Relaxed structures from a DFT study of the reaction Si-H + HF → Si-F + H2 of one molecule with one Si-H bond in silicon-rich hydrogenated amorphous silicon nitride (SiN:H) with 13% H (modelled as Si52N56H16)

They can include metastable forms, forms that only their symmetry keeps from distorting, and reference structures, such as a clean host or a free molecule. Many lattices were held, and may come from another functional. Learned potentials proposed many of the starting structures, and made any amorphous part.

A cell of the film with the gas or its products, at a minimum along the reaction's path (1 F, 17 H, 56 N and 52 Si atoms), relaxed in r2SCAN+rVV10:
126
Lattice="10.9977 -0.0205 -0.093 -0.0211 11.4647 -0.0557 -0.0921 -0.0551 11.6884" pbc="T T T"
N 7.215 10.737 -0.065
Si 2.032 4.68 0.1
N 1.192 1.102 0.268
Si 5.166 3.707 0.303
N 2.987 8.387 0.272
Si 8.845 11.107 0.338
Si 5.847 11.352 0.797
N 8.843 1.332 0.881
Si 7.428 5.617 0.865
Si 8.805 8.165 0.929
Si 4.571 8.525 0.947
Si 7.78 2.733 0.96
N 8.658 4.264 1.031
H 4.435 2.678 1.082
Si 1.536 8.259 1.242
N 0.954 9.912 1.205
N 5.762 5.094 1.272
N 9.282 9.776 1.55
N 3.032 4.753 1.628
N 4.903 10.114 1.603
Si 1.089 1.521 1.942
N 7.988 6.935 1.936
N 0.761 3.271 2.087
Si 10.143 4.092 2.117
Si 4.446 5.722 2.187
N 4.32 7.464 2.326
Si 10.756 10.221 2.329
N 10.858 0.478 2.522
Si 9.403 1.3 2.526
N 6.879 2.586 2.501
Si 6.616 0.907 2.844
N 10.26 5.646 2.849
Si 2.189 3.9 2.92
N 1.576 7.702 2.875
N 9.481 2.895 3.14
Si 4.277 10.87 3.055
N 8.221 0.433 3.365
Si 8.666 6.236 3.377
Si 2.726 1.088 3.561
Si 3.161 8.044 3.564
Si 0.646 6.398 3.735
H -0.043 9.59 3.722
Si 7.913 3.26 3.754
N 7.554 4.932 3.884
N 4.596 5.373 3.862
N 3.051 2.76 4.031
N 1.787 5.153 3.968
N 3.559 9.625 4.007
N 5.521 0.291 4.068
H 6.592 8.298 4.503
Si 6.034 5.087 4.762
Si 3.176 5.627 4.819
N 8.927 7.24 4.77
Si 8.457 0.732 5.025
N 2.326 0.28 5.109
N 2.987 7.268 5.105
N 7.908 2.372 5.245
H 9.873 0.588 5.392
N 5.54 3.581 5.492
Si 7.385 7.593 5.54
Si 3.829 3.177 5.596
F 10.669 3.866 5.572
Si 3.121 10.281 5.551
H 0.19 3.093 5.702
Si 10.427 6.637 5.651
N 7.458 10.988 5.679
Si 5.862 0.045 5.78
H 9.541 9.588 5.756
N 6.463 6.213 6.027
H -0.007 10.63 6.037
H 0.677 1.952 6.178
N 3.257 4.699 6.194
Si 6.751 2.82 6.42
N 4.578 10.579 6.441
Si 1.895 1.189 6.518
H 9.742 5.607 6.457
Si 2.25 7.641 6.611
N 2.12 9.34 6.612
Si 8.448 10.017 6.618
N 6.093 1.358 6.913
N 3.27 2.142 6.899
N 0.604 7.18 6.97
N 7.629 8.542 6.953
Si 0.69 10.183 7.229
Si 3.946 5.288 7.649
Si 6.273 5.519 7.635
N 7.121 3.968 7.672
N 1.477 0.161 7.845
N 3.276 6.897 7.793
N 8.893 11.011 7.974
H 8.043 3.959 8.107
H 8.247 0.297 8.199
Si 4.616 10.468 8.22
N 10.709 9.277 8.312
Si 6.929 8.299 8.475
Si 5.65 1.099 8.56
Si 3.695 2.423 8.604
Si 0.047 7.601 8.581
H 9.816 6.788 8.717
N 5.261 8.877 8.656
N 3.517 4.105 8.857
N 6.834 6.627 8.913
Si 4.013 7.723 9.113
Si 2.534 11.372 9.136
Si 9.425 10.027 9.273
H 6.84 1.249 9.438
N 7.978 9.036 9.632
N 2.716 1.571 9.753
H 0.268 2.566 9.96
N 1.034 7.475 10.008
N 4.514 6.321 10.115
Si 2.337 8.632 10.348
N 1.798 10.306 10.275
Si 3.745 4.808 10.419
H 6.765 2.857 10.456
Si 6.157 6.558 10.608
H 9.232 6.985 10.696
Si 1.486 2.315 10.795
N 9.968 10.749 10.768
Si 7.222 9.026 11.212
N 6.515 2.857 11.439
Si 0.44 6.725 11.515
N 5.763 8.135 11.451
Si 0.67 10.862 11.459
H 4.9 0.53 11.562
N 9.756 7.112 11.567

A cell of the film with the gas or its products, at a minimum along the reaction's path (1 F, 17 H, 56 N and 52 Si atoms), relaxed in r2SCAN+rVV10:
126
Lattice="10.9977 -0.0205 -0.093 -0.0211 11.4647 -0.0557 -0.0921 -0.0551 11.6884" pbc="T T T"
N 9.853 7.183 -0.111
N 7.226 10.756 -0.052
Si 2.037 4.694 0.093
N 2.998 8.419 0.245
N 1.189 1.119 0.258
Si 5.174 3.724 0.301
Si 8.855 11.128 0.347
Si 5.855 11.374 0.801
N 8.854 1.351 0.909
Si 7.444 5.638 0.883
Si 8.815 8.182 0.945
Si 4.576 8.551 0.936
Si 7.788 2.749 0.979
H 4.44 2.7 1.086
N 8.667 4.276 1.055
Si 1.554 8.288 1.211
N 0.961 9.935 1.189
N 5.775 5.108 1.273
N 3.042 4.771 1.62
N 9.293 9.797 1.559
N 4.905 10.137 1.602
Si 1.098 1.534 1.931
N 8.011 6.953 1.97
N 0.771 3.284 2.076
Si 10.16 4.103 2.123
Si 4.456 5.742 2.179
N 4.335 7.486 2.313
Si 10.775 10.238 2.325
N 10.871 0.493 2.53
N 6.897 2.6 2.531
Si 9.421 1.32 2.554
N 10.287 5.662 2.843
N 1.613 7.725 2.835
Si 6.623 0.92 2.853
Si 2.204 3.905 2.91
Si 4.273 10.892 3.054
N 9.51 2.92 3.182
N 8.228 0.464 3.393
Si 8.694 6.23 3.402
Si 2.72 1.103 3.559
Si 3.182 8.067 3.555
Si 0.701 6.436 3.672
H -0.014 9.594 3.71
Si 7.931 3.276 3.776
N 7.565 4.942 3.893
N 4.611 5.398 3.855
N 3.07 2.773 4.014
N 1.8 5.16 3.954
N 3.555 9.649 4.007
N 5.523 0.306 4.068
H 6.716 8.255 4.482
Si 6.039 5.097 4.762
Si 3.187 5.641 4.809
N 8.984 7.14 4.869
N 2.299 0.305 5.101
Si 8.458 0.735 5.053
N 2.988 7.282 5.092
N 7.98 2.421 5.313
H 9.87 0.589 5.426
N 5.548 3.576 5.463
Si 3.09 10.309 5.547
Si 3.828 3.179 5.588
Si 10.553 6.554 5.567
Si 7.436 7.559 5.578
H 9.503 9.582 5.723
N 7.441 11.002 5.692
Si 5.843 0.053 5.783
H 10.232 5.148 5.955
N 6.465 6.21 6.04
H -0.04 10.615 6.012
H 0.701 2.137 6.116
N 3.272 4.71 6.181
Si 6.729 2.837 6.44
N 4.556 10.591 6.436
Si 1.826 1.262 6.487
H 9.329 2.787 6.546
Si 2.236 7.648 6.599
N 2.089 9.346 6.597
Si 8.438 10.02 6.616
N 6.078 1.369 6.908
N 3.266 2.148 6.885
N 0.592 7.141 6.966
N 7.628 8.547 6.968
Si 0.662 10.199 7.211
F 9.672 2.753 7.439
Si 3.935 5.303 7.644
N 7.076 3.978 7.698
Si 6.253 5.532 7.652
N 1.44 0.187 7.81
N 3.267 6.911 7.784
N 8.901 11.008 7.964
H 8.354 0.375 8.158
H 7.977 3.91 8.17
Si 4.594 10.483 8.214
N 10.696 9.27 8.297
Si 6.921 8.316 8.487
Si 5.633 1.11 8.558
Si 3.678 2.436 8.584
Si 0.032 7.596 8.567
H 9.8 6.781 8.71
N 5.253 8.895 8.654
N 3.511 4.12 8.851
N 6.829 6.642 8.923
Si 4.008 7.736 9.102
Si 2.498 11.396 9.098
Si 9.424 10.035 9.269
H 6.825 1.257 9.435
N 7.977 9.047 9.641
N 2.69 1.588 9.729
H 0.245 2.595 9.967
N 1.027 7.484 9.993
N 4.511 6.341 10.117
N 1.781 10.324 10.248
Si 2.329 8.653 10.322
Si 3.747 4.822 10.412
H 6.761 2.795 10.474
Si 6.155 6.577 10.616
H 9.232 7.003 10.709
Si 1.471 2.335 10.78
N 9.965 10.766 10.764
Si 7.232 9.043 11.223
Si 0.669 10.883 11.444
N 6.527 2.867 11.458
Si 0.447 6.74 11.506
N 5.772 8.156 11.452
H 4.914 0.559 11.568

A cell of the film with the gas or its products, at a minimum along the reaction's path (1 F, 17 H, 56 N and 52 Si atoms), relaxed in r2SCAN+rVV10:
126
Lattice="10.9977 -0.0205 -0.093 -0.0211 11.4647 -0.0557 -0.0921 -0.0551 11.6884" pbc="T T T"
N 7.21 10.727 -0.09
Si 2.022 4.668 0.053
N 1.191 1.082 0.233
N 2.981 8.385 0.206
Si 5.162 3.699 0.266
Si 8.84 11.1 0.308
Si 7.429 5.609 0.843
Si 5.838 11.345 0.763
N 8.842 1.323 0.859
Si 7.775 2.721 0.93
Si 8.799 8.152 0.903
Si 4.559 8.523 0.899
H 4.429 2.67 1.044
N 8.654 4.25 1.004
N 5.759 5.084 1.236
Si 1.537 8.257 1.173
N 0.946 9.902 1.153
N 9.279 9.765 1.516
N 3.027 4.743 1.581
N 4.884 10.111 1.563
Si 1.082 1.505 1.903
N 7.996 6.924 1.928
N 0.758 3.256 2.038
Si 10.143 4.073 2.082
Si 4.441 5.715 2.145
N 4.318 7.46 2.279
Si 10.756 10.208 2.287
N 10.853 0.462 2.488
Si 9.401 1.289 2.508
N 6.878 2.573 2.471
Si 6.609 0.895 2.812
N 10.27 5.632 2.804
N 1.595 7.696 2.797
Si 2.19 3.878 2.874
Si 4.258 10.868 3.017
N 9.487 2.889 3.128
N 8.212 0.425 3.339
Si 8.676 6.199 3.361
Si 2.707 1.082 3.526
Si 3.163 8.042 3.518
Si 0.683 6.406 3.633
Si 7.908 3.241 3.727
H -0.033 9.564 3.673
N 4.595 5.371 3.821
N 7.546 4.911 3.851
N 1.785 5.135 3.916
N 5.505 0.284 4.029
N 3.064 2.749 3.978
N 3.533 9.627 3.968
H 6.695 8.233 4.443
Si 6.026 5.071 4.728
Si 3.17 5.616 4.773
N 8.966 7.118 4.822
Si 8.444 0.713 5.004
N 2.278 0.285 5.073
N 2.972 7.258 5.055
N 7.907 2.361 5.224
H 9.852 0.55 5.374
N 5.53 3.566 5.455
Si 10.533 6.535 5.526
Si 7.421 7.538 5.535
Si 3.08 10.284 5.51
Si 3.817 3.162 5.553
N 7.429 10.97 5.644
Si 5.837 0.033 5.742
H 9.501 9.556 5.697
H 10.211 5.134 5.926
N 6.454 6.188 6.001
H -0.046 10.601 5.975
F 0.63 2.173 6.11
N 3.247 4.688 6.148
Si 6.737 2.805 6.39
N 4.543 10.574 6.397
Si 1.854 1.215 6.472
Si 2.223 7.623 6.561
N 2.082 9.323 6.564
Si 8.425 9.997 6.575
N 6.075 1.343 6.878
N 3.256 2.127 6.853
N 0.573 7.133 6.922
N 7.617 8.521 6.928
Si 0.652 10.175 7.171
N 7.099 3.951 7.648
Si 3.93 5.275 7.606
Si 6.252 5.502 7.609
N 3.253 6.882 7.746
N 1.433 0.164 7.778
N 8.874 10.992 7.93
H 8.238 0.288 8.147
H 8.001 3.92 8.121
H 0.524 4.658 8.082
Si 4.585 10.456 8.174
N 10.684 9.26 8.259
Si 6.91 8.287 8.445
Si 5.625 1.081 8.524
Si 0.012 7.582 8.525
Si 3.676 2.409 8.556
N 5.239 8.865 8.612
H 0.257 4.44 8.745
H 9.77 6.786 8.662
N 3.518 4.09 8.815
N 6.82 6.613 8.883
Si 3.994 7.709 9.064
Si 2.493 11.366 9.069
Si 9.407 10.013 9.231
H 6.814 1.225 9.406
N 7.961 9.023 9.601
N 2.681 1.56 9.695
H 0.218 2.512 9.957
N 1.007 7.461 9.951
N 4.499 6.315 10.077
N 1.77 10.296 10.213
Si 2.313 8.623 10.284
H 6.755 2.823 10.424
Si 3.737 4.795 10.375
Si 6.142 6.55 10.578
H 9.215 6.976 10.664
N 9.953 10.739 10.726
Si 1.463 2.296 10.755
Si 7.216 9.016 11.184
N 6.512 2.845 11.407
N 5.755 8.129 11.414
Si 0.656 10.851 11.411
H 4.898 0.526 11.524
Si 0.429 6.714 11.463
N 9.743 7.098 11.533

A cell of the film after the reaction, with the volatile product taken out (1 F, 15 H, 56 N and 52 Si atoms), relaxed in r2SCAN+rVV10:
124
Lattice="10.9977 -0.0205 -0.093 -0.0211 11.4647 -0.0557 -0.0921 -0.0551 11.6884" pbc="T T T"
N 7.237 10.756 -0.084
Si 2.052 4.7 0.065
N 1.204 1.123 0.228
N 3.009 8.419 0.216
Si 5.189 3.731 0.271
Si 8.866 11.131 0.314
Si 5.866 11.376 0.771
N 8.868 1.354 0.866
Si 7.802 2.753 0.938
Si 7.457 5.641 0.852
Si 8.827 8.184 0.913
Si 4.587 8.554 0.908
N 8.681 4.282 1.014
H 4.456 2.703 1.05
N 5.787 5.116 1.243
Si 1.564 8.291 1.182
N 0.974 9.938 1.159
N 9.307 9.797 1.524
N 3.057 4.774 1.591
N 4.912 10.142 1.571
Si 1.108 1.54 1.902
N 8.025 6.955 1.939
N 0.785 3.29 2.045
Si 10.17 4.105 2.091
Si 4.469 5.746 2.153
N 4.345 7.491 2.287
Si 10.785 10.242 2.293
N 10.882 0.497 2.492
Si 9.429 1.321 2.516
N 6.905 2.604 2.479
Si 6.636 0.925 2.819
N 10.298 5.663 2.813
N 1.621 7.729 2.806
Si 2.217 3.91 2.882
Si 4.285 10.899 3.024
N 9.514 2.92 3.136
N 8.24 0.456 3.347
Si 8.704 6.229 3.372
Si 2.733 1.113 3.53
Si 3.19 8.073 3.526
Si 0.71 6.438 3.644
Si 7.936 3.271 3.736
H -0.004 9.6 3.679
N 4.623 5.401 3.829
N 7.573 4.942 3.858
N 1.814 5.167 3.923
N 5.532 0.314 4.036
N 3.091 2.78 3.984
N 3.56 9.658 3.976
H 6.727 8.257 4.451
Si 6.053 5.1 4.736
Si 3.199 5.647 4.78
N 8.997 7.143 4.836
Si 8.472 0.743 5.012
N 2.304 0.316 5.079
N 3 7.289 5.062
N 7.935 2.391 5.233
H 9.879 0.579 5.383
N 5.557 3.594 5.461
Si 10.563 6.555 5.54
Si 7.45 7.564 5.546
Si 3.105 10.315 5.517
Si 3.843 3.193 5.559
Si 5.863 0.062 5.749
H 9.527 9.584 5.703
N 7.455 10.999 5.652
H 10.239 5.155 5.943
N 6.48 6.215 6.011
H -0.022 10.631 5.985
F 0.653 2.201 6.115
N 3.278 4.719 6.154
Si 6.763 2.834 6.397
N 4.568 10.604 6.404
Si 1.879 1.245 6.478
Si 2.251 7.652 6.57
N 2.106 9.352 6.57
Si 8.451 10.025 6.581
N 6.101 1.372 6.885
N 3.281 2.158 6.86
N 0.606 7.152 6.937
N 7.643 8.55 6.936
Si 0.678 10.204 7.179
Si 3.953 5.306 7.614
Si 6.276 5.53 7.619
N 7.121 3.978 7.658
N 1.459 0.193 7.785
N 3.286 6.916 7.753
N 8.901 11.019 7.937
H 8.021 3.945 8.135
H 8.267 0.316 8.155
Si 4.611 10.488 8.182
N 10.71 9.284 8.266
Si 5.65 1.116 8.53
Si 0.045 7.608 8.535
Si 6.936 8.317 8.454
Si 3.699 2.443 8.562
N 5.268 8.899 8.621
H 9.811 6.796 8.677
N 3.526 4.125 8.823
N 6.845 6.643 8.891
Si 4.023 7.742 9.072
Si 2.52 11.398 9.076
Si 9.433 10.04 9.238
H 6.839 1.259 9.412
N 7.989 9.05 9.61
N 2.709 1.592 9.702
H 0.267 2.598 9.934
N 1.038 7.492 9.961
N 4.526 6.346 10.085
N 1.796 10.328 10.22
Si 2.343 8.656 10.293
H 6.781 2.845 10.431
Si 3.762 4.829 10.384
Si 6.169 6.58 10.587
H 9.242 7.004 10.677
N 9.978 10.769 10.732
Si 1.492 2.339 10.756
Si 7.243 9.045 11.193
N 6.54 2.877 11.415
N 5.782 8.159 11.422
Si 0.681 10.886 11.415
H 4.926 0.558 11.532
Si 0.458 6.746 11.474
N 9.772 7.13 11.544

A cell of the film with the gas or its products, at a minimum along the reaction's path (1 F, 17 H, 56 N and 52 Si atoms), relaxed in r2SCAN+rVV10:
126
Lattice="11.2671 -0.0066 -0.0688 -0.0067 11.2445 -0.048 -0.0685 -0.0476 11.0235" pbc="T T T"
H 11.179 4.302 0.234
Si 9.126 6.734 0.175
H 5.356 8.676 0.284
Si 2.017 0.126 0.591
H 0.567 0.38 0.602
H 9.583 1.24 0.571
N 2.805 1.63 0.623
N 4.823 5.896 0.611
Si 2.298 7.401 0.635
Si 3.467 4.773 0.761
N 7.691 5.968 0.758
Si 0.144 8.415 0.821
Si 8.166 1.149 0.953
H 10.207 10.803 1.178
N 7.504 2.682 1.386
N 2.216 5.809 1.392
N 5.064 0.743 1.528
N 10.041 7.537 1.488
N 3.531 8.18 1.745
N 4.068 3.584 1.939
Si 3.79 1.865 2.03
Si 4.723 6.973 1.977
N 2.315 10.549 2.038
H 0.033 3.845 2.148
N 10.419 10.799 2.179
N 7.746 0.183 2.305
Si 7.256 5.962 2.421
N 6.279 7.395 2.441
Si 0.665 9.963 2.375
Si 6.087 0.259 2.784
Si 3.556 9.544 2.841
Si 7.299 2.95 3.116
N 6.519 4.525 3.08
Si 2.426 5.913 3.11
Si 8.995 10.675 3.104
Si 9.406 7.669 3.216
N 5.382 9.968 3.176
Si 4.822 4.439 3.286
N 4.138 6.001 3.3
N 8.331 9.07 3.347
N 8.6 6.153 3.385
Si 6.588 8.691 3.506
Si 0.392 3.842 3.573
H 0.654 9.266 3.645
N 3.307 1.506 3.746
N 6.119 1.748 3.766
N 1.989 4.411 3.8
H 1.141 11.192 3.962
N 8.771 3.147 4.125
N 1.625 7.079 4.063
N 0.225 2.277 4.257
Si 1.653 1.243 4.435
N 10.784 5.007 4.399
Si 9.071 4.885 4.482
N 9.364 0.313 4.592
N 10.35 7.688 4.694
Si 4.739 1.997 4.777
Si 9.916 1.917 4.938
N 4.483 3.734 4.855
Si 2.312 8.515 4.854
Si 0.259 6.468 4.97
N 6.332 8.049 5.04
H 5.893 7.133 5.118
Si 2.815 4.228 5.313
H 5.338 4.677 5.826
H 8.493 5.195 5.804
N 1.031 9.418 5.79
Si 8.98 10.519 5.877
Si 10.561 8.833 5.995
N 1.789 1.061 6.138
N 3.313 7.794 6.144
N 7.206 10.464 6.066
H 7.625 1.729 6.276
N 5.073 1.337 6.372
F 5.736 5.395 6.385
Si 6.393 8.969 6.46
Si 2.636 6.241 6.617
N 0.867 6.45 6.571
H 10.358 4.489 6.737
Si 6.691 0.732 6.845
N 10.206 1.921 6.806
Si 2.111 2.652 6.801
Si 1.633 10.718 6.781
H 7.978 7.37 6.985
Si 4.138 8.864 7.242
N 7.396 8.039 7.491
N 3.174 10.305 7.47
Si 10.165 0.258 7.567
Si 4.191 2.258 7.574
Si 10.667 3.396 7.653
N 10.305 8.183 7.68
H 7.429 3.423 7.934
N 1.139 3.399 8.04
H 5.037 3.348 8.103
Si 0.347 7.079 8.101
N 0.45 10.847 8.055
N 2.895 5.869 8.307
H 5.96 5.804 8.511
N 1.525 8.183 8.689
N 9.129 10.719 8.797
N 3.342 1.459 8.892
N 4.244 8.222 8.862
Si 1.822 4.695 9.014
Si 3.425 11.008 9.019
Si 7.814 0.593 9.063
Si 8.184 2.924 9.125
N 9.762 3.682 9.121
Si 7.124 7.726 9.124
Si 9.607 9.026 9.152
N 0.395 5.723 9.284
N 6.517 6.122 9.307
Si 2.879 7.329 9.34
Si 0.942 9.68 9.302
N 4.922 10.69 9.775
Si 5.392 9.014 9.89
N 8.601 7.894 9.99
N 2.226 10.447 10.126
Si 10.398 4.965 10.169
Si 3.486 2.407 10.31
N 2.836 4.004 10.304
N 10.918 9.214 10.279
N 5.219 2.292 10.487
N 7.207 0.375 10.692
Si 6.248 5.438 10.836
Si 5.531 0.636 10.903
Si 6.639 3.228 10.919

A cell of the film with the gas or its products, at a minimum along the reaction's path (1 F, 17 H, 56 N and 52 Si atoms), relaxed in r2SCAN+rVV10:
126
Lattice="11.2671 -0.0066 -0.0688 -0.0067 11.2445 -0.048 -0.0685 -0.0476 11.0235" pbc="T T T"
Si 9.132 6.763 0.142
H 5.348 8.725 0.244
H -0.005 4.436 0.352
Si 2.012 0.173 0.547
H 9.583 1.263 0.536
H 0.56 0.424 0.57
N 2.807 1.672 0.574
N 4.816 5.93 0.58
Si 2.299 7.442 0.598
Si 3.459 4.809 0.732
N 7.696 6.005 0.726
Si 0.146 8.448 0.788
Si 8.166 1.179 0.919
H 10.188 10.805 1.141
N 7.515 2.714 1.363
N 2.214 5.854 1.356
N 5.058 0.779 1.495
N 10.039 7.575 1.455
N 3.531 8.216 1.707
N 4.058 3.625 1.907
Si 4.717 7.004 1.945
Si 3.78 1.906 1.99
N 2.312 10.579 1.982
H 11.25 3.917 2.063
N 10.406 10.816 2.141
N 7.737 0.203 2.261
Si 0.664 10 2.335
Si 7.253 5.993 2.389
N 6.275 7.428 2.4
Si 6.08 0.292 2.75
Si 3.552 9.583 2.795
N 6.512 4.559 3.042
Si 7.289 2.984 3.092
Si 2.416 5.951 3.073
N 5.374 9.999 3.134
Si 8.986 10.707 3.071
Si 9.402 7.701 3.183
Si 4.815 4.472 3.273
N 4.13 6.04 3.272
N 8.602 6.181 3.347
N 8.323 9.099 3.328
Si 0.371 3.889 3.547
Si 6.582 8.725 3.464
H 0.663 9.28 3.593
N 3.288 1.51 3.692
N 6.115 1.774 3.735
N 1.966 4.457 3.76
H 1.092 11.217 3.871
N 1.612 7.111 4.03
N 8.756 3.182 4.106
N 0.204 2.31 4.195
Si 1.624 1.259 4.354
N 10.766 5.028 4.415
Si 9.051 4.918 4.459
N 9.358 0.352 4.556
Si 4.724 2.037 4.729
N 10.341 7.719 4.662
N 4.447 3.744 4.791
Si 2.3 8.551 4.807
Si 9.908 1.958 4.905
Si 0.249 6.498 4.945
H 5.648 7.275 4.995
N 6.303 8.055 4.993
Si 2.829 4.268 5.259
N 1.024 9.441 5.749
H 8.44 5.238 5.766
Si 8.975 10.555 5.838
Si 10.557 8.864 5.961
N 7.199 10.48 5.986
N 1.711 1.068 6.054
N 3.313 7.834 6.101
N 5.053 1.374 6.335
H 7.585 1.768 6.316
Si 6.379 8.995 6.406
N 0.861 6.49 6.542
Si 2.623 6.28 6.577
Si 2.027 2.677 6.683
Si 1.614 10.748 6.73
Si 6.673 0.714 6.826
N 10.208 1.969 6.779
H 10.26 4.553 6.829
H 7.995 7.428 6.956
Si 4.124 8.916 7.199
Si 4.063 2.268 7.441
N 3.166 10.362 7.422
Si 10.158 0.298 7.532
N 7.375 8.071 7.451
N 10.299 8.212 7.645
Si 10.671 3.426 7.67
F 4.653 3.726 7.885
H 7.725 3.678 7.92
H 6.356 2.63 8.049
N 1.147 3.453 7.975
N 0.441 10.882 8.01
Si 0.346 7.115 8.072
N 2.892 5.932 8.268
H 6.067 2.19 8.591
H 5.802 5.919 8.569
N 1.52 8.233 8.648
N 4.24 8.279 8.821
N 9.144 10.741 8.771
N 3.386 1.521 8.852
Si 7.815 0.596 9.007
Si 1.836 4.738 8.967
Si 3.425 11.064 8.974
Si 8.259 2.972 9.129
Si 7.116 7.775 9.092
Si 9.613 9.054 9.12
N 9.884 3.616 9.22
N 0.406 5.761 9.254
N 6.479 6.182 9.287
Si 2.873 7.383 9.302
Si 0.936 9.726 9.263
N 4.916 10.745 9.739
N 8.601 7.917 9.947
Si 5.387 9.07 9.852
N 2.218 10.51 10.072
Si 10.453 4.992 10.184
N 10.921 9.246 10.246
Si 3.494 2.467 10.274
N 2.822 4.052 10.274
N 5.218 2.353 10.488
N 7.203 0.429 10.646
Si 6.245 5.481 10.816
Si 5.526 0.685 10.876
Si 6.653 3.277 10.907

A cell of the film after the reaction, with the volatile product taken out (1 F, 15 H, 56 N and 52 Si atoms), relaxed in r2SCAN+rVV10:
124
Lattice="11.2671 -0.0066 -0.0688 -0.0067 11.2445 -0.048 -0.0685 -0.0476 11.0235" pbc="T T T"
Si 9.122 6.772 0.142
H 11.191 4.359 0.218
H 5.354 8.708 0.248
H 9.58 1.268 0.538
Si 2.01 0.174 0.553
H 0.559 0.427 0.57
N 2.805 1.672 0.58
N 4.814 5.935 0.577
Si 2.291 7.44 0.601
Si 3.461 4.809 0.731
N 7.69 6.008 0.727
Si 0.138 8.455 0.787
Si 8.162 1.182 0.921
H 10.193 10.827 1.147
N 7.505 2.716 1.353
N 2.211 5.851 1.358
N 5.058 0.781 1.493
N 10.031 7.582 1.455
N 3.525 8.219 1.708
N 4.063 3.627 1.906
Si 4.715 7.01 1.941
Si 3.784 1.908 1.993
N 2.306 10.587 1.994
H 0.015 3.901 2.123
N 10.408 10.827 2.148
N 7.738 0.213 2.269
Si 0.66 10.002 2.34
Si 7.249 6 2.389
N 6.271 7.435 2.402
Si 6.079 0.299 2.749
Si 3.549 9.587 2.798
N 6.514 4.563 3.041
Si 7.29 2.988 3.081
Si 2.418 5.953 3.076
N 5.372 10.006 3.134
Si 8.986 10.713 3.075
Si 9.398 7.708 3.184
Si 4.818 4.476 3.275
N 4.132 6.044 3.27
N 8.32 9.106 3.329
N 8.595 6.192 3.35
Si 0.382 3.887 3.546
Si 6.579 8.732 3.465
H 0.657 9.295 3.604
N 3.298 1.521 3.701
N 6.115 1.782 3.732
N 1.975 4.459 3.771
H 1.124 -0.018 3.962
N 1.616 7.119 4.03
N 8.763 3.185 4.092
N 0.215 2.315 4.215
Si 1.644 1.275 4.385
Si 9.057 4.921 4.447
N 10.77 5.043 4.383
N 9.355 0.353 4.56
Si 4.732 2.049 4.734
N 10.343 7.73 4.66
N 4.458 3.755 4.8
Si 2.302 8.557 4.813
Si 9.908 1.959 4.901
Si 0.249 6.507 4.937
H 5.651 7.291 5.003
N 6.301 8.076 4.997
Si 2.838 4.274 5.27
H 8.457 5.231 5.762
N 1.026 9.456 5.756
Si 8.974 10.56 5.846
Si 10.556 8.874 5.961
N 7.2 10.494 6.035
N 1.768 1.098 6.09
N 3.311 7.833 6.106
H 7.614 1.76 6.24
N 5.066 1.376 6.339
Si 6.377 9.003 6.42
N 0.856 6.493 6.539
Si 2.618 6.28 6.58
Si 2.078 2.703 6.735
H 10.326 4.538 6.727
Si 1.622 10.761 6.743
Si 6.683 0.764 6.815
N 10.2 1.966 6.773
H 7.988 7.418 6.946
Si 4.123 8.909 7.208
N 7.371 8.059 7.448
N 3.166 10.351 7.435
Si 10.156 0.302 7.533
Si 4.136 2.267 7.492
Si 10.658 3.439 7.629
N 10.295 8.222 7.646
H 7.48 3.466 7.887
N 1.132 3.446 7.998
F 5.004 3.53 8.001
N 0.441 10.89 8.017
Si 0.339 7.12 8.07
N 2.889 5.916 8.27
H 5.856 5.87 8.547
N 1.516 8.228 8.653
N 4.236 8.263 8.827
N 9.121 10.754 8.76
N 3.371 1.503 8.854
Si 7.81 0.632 9.033
Si 1.82 4.735 8.979
Si 3.425 11.049 8.985
Si 8.192 2.962 9.097
N 9.777 3.707 9.113
Si 7.115 7.763 9.088
Si 9.601 9.066 9.119
N 0.393 5.764 9.252
N 6.5 6.162 9.283
Si 2.868 7.373 9.306
Si 0.933 9.725 9.266
N 4.916 10.726 9.744
N 8.595 7.926 9.948
Si 5.386 9.052 9.856
Si 10.404 5.003 10.146
N 2.216 10.499 10.084
N 10.911 9.255 10.244
Si 3.495 2.455 10.274
N 2.828 4.046 10.272
N 5.223 2.328 10.456
N 7.204 0.407 10.66
Si 6.244 5.473 10.815
Si 5.528 0.674 10.871
Si 6.639 3.265 10.887
